Relaxed crystal structures

FeCoB2 (Pmn21), relaxed in r2SCAN:
{"group": "Pmn2_1", "cell": {"a": 2.967, "b": 5.339, "c": 3.953}, "sites": [["Fe", "2a", 0, 0.9348, 0.125], ["Co", "2a", 0, 0.4234, 0.378], ["B", "2a", 0, 0.7736, 0.6211], ["B", "2a", 0, 0.2955, 0.879]]}

FeNiB2 (Pmc21), relaxed in revTPSS:
{"group": "Pmc2_1", "cell": {"a": 3.024, "b": 3.905, "c": 5.197}, "sites": [["Fe", "2a", 0, 0.8789, 0.177], ["Ni", "2b", 0.5, 0.626, 0.8228], ["B", "2a", 0, 0.3706, 0.0309], ["B", "2b", 0.5, 0.122, 0.9643]]}

FeNiB2 (Pmn21), relaxed in r2SCAN:
{"group": "Pmn2_1", "cell": {"a": 2.966, "b": 5.384, "c": 3.973}, "sites": [["Fe", "2a", 0, 0.9275, 0.125], ["Ni", "2a", 0, 0.428, 0.3762], ["B", "2a", 0, 0.7872, 0.6158], ["B", "2a", 0, 0.2821, 0.88]]}

FeNiB2 (I41md), relaxed in r2SCAN:
{"group": "I4_1md", "cell": {"a": 2.946, "c": 14.792}, "sites": [["Fe", "4a", 0, 0, 0], ["Ni", "4a", 0, 0, 0.393], ["B", "4a", 0, 0, 0.8563], ["B", "4a", 0, 0, 0.5373]]}

FeNiB2 (Pmc21), relaxed in r2SCAN:
{"group": "Pmc2_1", "cell": {"a": 2.969, "b": 3.96, "c": 10.836}, "sites": [["Fe", "2a", 0, 0.5091, 0.089], ["Fe", "2a", 0, 0.2404, 0.3373], ["Ni", "2b", 0.5, 0.2663, 0.9099], ["Ni", "2b", 0.5, 1.0052, 0.1582], ["B", "2a", 0, 0.0125, 0.0163], ["B", "2a", 0, 0.7399, 0.2661], ["B", "2b", 0.5, 0.7696, 0.9805], ["B", "2b", 0.5, 0.5043, 0.2312]]}

FeNiB2 (Pmc21), relaxed in r2SCAN:
{"group": "Pmc2_1", "cell": {"a": 2.959, "b": 3.968, "c": 5.438}, "sites": [["Fe", "2a", 0, 0.8749, 0.177], ["Ni", "2b", 0.5, 0.6316, 0.819], ["B", "2a", 0, 0.3727, 0.0332], ["B", "2b", 0.5, 0.1367, 0.9613]]}
